Relaxed structures from a DFT study of the aqueous cleavage of the Si-N bond of SiF3-NHSiH3 (a cluster model of silicon nitride) by water (helped by F⁻); 3 further explicit waters

They can include metastable forms and fragments. Learned potentials proposed many of the starting structures.

The reactants' complex (4 F, 12 H, 1 N, 4 O and 2 Si atoms, charge -1, singlet), relaxed in B3LYP-D4 in a continuum of water:
23
pbc="F F F"
F 2.029 -3.029 -0.234
Si 0.937 -1.905 -0.527
F -0.477 -2.646 -0.543
F 1.161 -1.493 -2.053
N 1.027 -0.666 0.57
Si 2.246 -0.252 1.745
O -2.031 -0.266 -2.929
F -1.044 1.123 0.415
O -2.872 -0.626 -0.25
O -0.367 2.352 2.629
O -0.221 1.699 -2.003
H -2.196 0.034 0.062
H 1.738 -0.431 3.127
H 3.41 -1.14 1.529
H 2.65 1.163 1.571
H -1.354 0.417 -2.73
H -2.402 -0.469 -2.043
H -2.521 -1.486 0.023
H 0.224 0.006 0.531
H 0.484 2.773 2.441
H -0.622 1.908 1.778
H 0.701 1.406 -2.043
H -0.502 1.528 -1.064

The products' complex (4 F, 12 H, 1 N, 4 O and 2 Si atoms, charge -1, singlet), relaxed in B3LYP-D4 in a continuum of water:
23
pbc="F F F"
F 0.465 -0.072 -3.817
Si 0.554 0.275 -2.211
F -1.166 0.194 -2.15
F 2.245 0.392 -2.356
N -1.379 -1.194 0.679
Si -2.494 0.242 0.689
O 0.641 -0.987 -1.134
F 2.401 -0.878 0.716
O 2.128 1.771 0.746
O 0.526 1.868 -1.681
O 0.66 -1.226 2.585
H 1.377 -1.086 1.896
H -1.64 1.43 0.523
H -3.148 0.223 2.014
H -3.471 0.057 -0.396
H -1.877 -2.093 0.656
H 1.425 -0.998 -0.505
H 0.691 -0.44 3.15
H 2.271 0.791 0.757
H -0.705 -1.174 -0.14
H -0.364 2.192 -1.478
H 1.596 1.925 -0.059
H -0.736 -1.214 1.515

An intermediate (4 F, 12 H, 1 N, 4 O and 2 Si atoms, charge -1, singlet), relaxed in B3LYP-D4 in a continuum of water:
23
pbc="F F F"
F 0.449 1.806 2.278
Si 0.659 1.258 0.741
F -0.729 2.096 0.244
F 1.987 0.316 1.272
N 1.672 2.098 -0.364
Si 3.371 1.889 -0.606
O -0.163 -0.199 0.396
F -2.299 -0.648 -0.454
O -4.195 1.225 -0.066
O -1.863 -3.305 -0.243
O 0.621 -2.668 0.729
H -5.047 0.771 -0.142
H 4.175 2.165 0.612
H 3.781 2.862 -1.654
H 3.734 0.529 -1.082
H 0.27 -1.096 0.554
H -1.227 -0.357 -0.028
H -3.523 0.52 -0.212
H 1.221 2.807 -0.94
H -2.12 -2.365 -0.392
H -1.88 -3.715 -1.121
H -0.217 -3.037 0.35
H 1.325 -2.952 0.126

An intermediate (4 F, 12 H, 1 N, 4 O and 2 Si atoms, charge -1, singlet), relaxed in B3LYP-D4 in a continuum of water:
23
pbc="F F F"
F 1.769 0.362 -2.791
Si 0.89 0.186 -1.406
F 0.032 1.618 -1.794
F 1.794 -1.234 -1.054
N 1.453 0.892 0.091
Si 2.825 0.329 1.002
O -2.953 0.506 -1.499
F -2.671 1.397 1.084
O -0.492 -0.749 -1.51
O -0.75 0.182 1.827
O -1.066 -2.247 0.688
H 1.272 1.893 0.176
H 2.532 -0.942 1.708
H 3.115 1.368 2.024
H 4.053 0.139 0.188
H -3.655 -0.163 -1.506
H -2.939 0.845 -0.578
H -1.828 0.872 1.415
H -1.341 -0.254 -1.6
H -0.891 -0.765 1.554
H 0.018 0.473 1.27
H -0.355 -2.876 0.886
H -0.813 -1.83 -0.175

An intermediate (4 F, 12 H, 1 N, 4 O and 2 Si atoms, charge -1, singlet), relaxed in B3LYP-D4 in a continuum of water:
23
pbc="F F F"
F 3.233 -0.47 -0.347
Si 1.858 0.444 0.058
F 2.657 1.202 1.342
F 2.344 1.656 -1.037
N 0.947 -0.424 -1.463
Si -0.619 0.246 -2.057
O 0.358 1.455 0.319
F -1.146 1.266 2.105
O -2.972 -0.597 1.596
O 1.182 -0.8 1.053
O -0.992 -2.451 0.783
H 0.827 -1.415 -1.221
H -0.955 -0.527 -3.278
H -0.421 1.662 -2.414
H -1.662 0.036 -1.041
H 1.625 -0.43 -2.234
H -0.388 1.346 1.238
H -3.478 -0.288 0.83
H 0.468 2.389 0.089
H -2.327 0.129 1.784
H 1.399 -0.695 1.989
H -0.2 -1.869 0.873
H -1.738 -1.864 1.032

An intermediate (4 F, 12 H, 1 N, 4 O and 2 Si atoms, charge -1, singlet), relaxed in B3LYP-D4 in a continuum of water:
23
pbc="F F F"
F 0.353 -0.662 2.967
Si 0.111 -1.479 1.56
F 1.422 -2.163 0.851
F -0.167 -2.89 2.424
N 0.659 0.175 0.662
Si 2.131 1.017 1.26
O -1.55 2.139 0.665
F -2.466 0.152 -0.702
O 1.145 -0.465 -2.125
O -1.374 0.041 -3.021
O -1.349 -1.525 0.844
H 0.786 -0.047 -0.349
H 2.688 1.806 0.139
H 1.72 1.908 2.363
H 3.11 0.012 1.717
H -1.308 2.864 0.069
H 1.303 -1.42 -2.165
H 0.242 -0.338 -2.516
H -0.118 0.865 0.699
H -1.844 0.073 -2.136
H -1.986 1.455 0.084
H -1.789 -0.687 -3.507
H -1.72 -0.83 0.219

An intermediate (4 F, 12 H, 1 N, 4 O and 2 Si atoms, charge -1, singlet), relaxed in B3LYP-D4 in a continuum of water:
23
pbc="F F F"
F -1.662 -1.123 0.292
Si -0.27 -1.783 -0.453
F -1.183 -2.952 -1.269
F 1.189 -2.368 -1.132
N 0.818 -0.49 0.6
Si 2.517 -0.225 0.088
O -0.37 2.269 0.835
F -0.071 -2.839 0.873
O -1.446 1.85 -1.609
O -1.936 0.59 2.45
O -0.426 -0.596 -1.72
H 0.341 0.426 0.627
H 3.313 -1.424 0.409
H 3.03 0.927 0.868
H 2.544 0.111 -1.347
H 0.204 3.049 0.856
H 0.203 -0.726 -2.442
H -1.402 1.303 2.042
H -2.41 1.766 -1.571
H -0.781 2.247 -0.068
H 0.805 -0.814 1.575
H -1.906 -0.109 1.768
H -1.102 0.912 -1.673

An intermediate (4 F, 12 H, 1 N, 4 O and 2 Si atoms, charge -1, singlet), relaxed in B3LYP-D4 in a continuum of water:
23
pbc="F F F"
F 2.056 -0.926 -0.997
Si 0.527 -1.306 -1.481
F 0.292 -2.125 0.006
F 0.438 -2.744 -2.261
N -0.832 -0.282 -1.19
Si -1.649 0.698 -2.376
O -1.168 0.948 2.743
F 0.823 -0.524 -2.961
O 2.536 0.469 1.48
O 0.283 1.886 0.595
O 0.608 -1.199 2.609
H -1.398 -0.536 -0.379
H -0.835 1.869 -2.779
H -2.027 -0.052 -3.6
H -2.893 1.191 -1.73
H -2.069 0.75 2.447
H -0.729 1.371 1.963
H 1.941 -0.133 1.989
H 2.646 0.007 0.631
H -0.035 1.229 -0.057
H 1.139 1.507 0.906
H 0.437 -1.589 1.729
H -0.089 -0.509 2.712

An intermediate (4 F, 12 H, 1 N, 4 O and 2 Si atoms, charge -1, singlet), relaxed in B3LYP-D4 in a continuum of water:
23
pbc="F F F"
F 0.904 -0.508 2.205
Si 0.602 0.501 0.868
F 1.803 1.609 1.318
F 0.173 1.458 -0.508
N 1.685 -0.518 -0.176
Si 2.787 -1.679 0.477
O -0.898 -0.656 0.446
F -0.555 1.35 1.778
O -2.176 2.739 -0.822
O -3.273 0.545 0.386
O -0.069 -1.9 -1.805
H 2.114 0.046 -0.912
H 3.67 -2.142 -0.63
H 3.685 -1.185 1.559
H 2.065 -2.866 1.001
H -2.202 3.541 -0.278
H -1.8 -0.218 0.442
H -0.805 -1.143 -0.411
H -1.276 2.367 -0.686
H -3.89 0.107 -0.22
H -3.013 1.387 -0.066
H 0.698 -1.44 -1.351
H -0.229 -1.392 -2.614
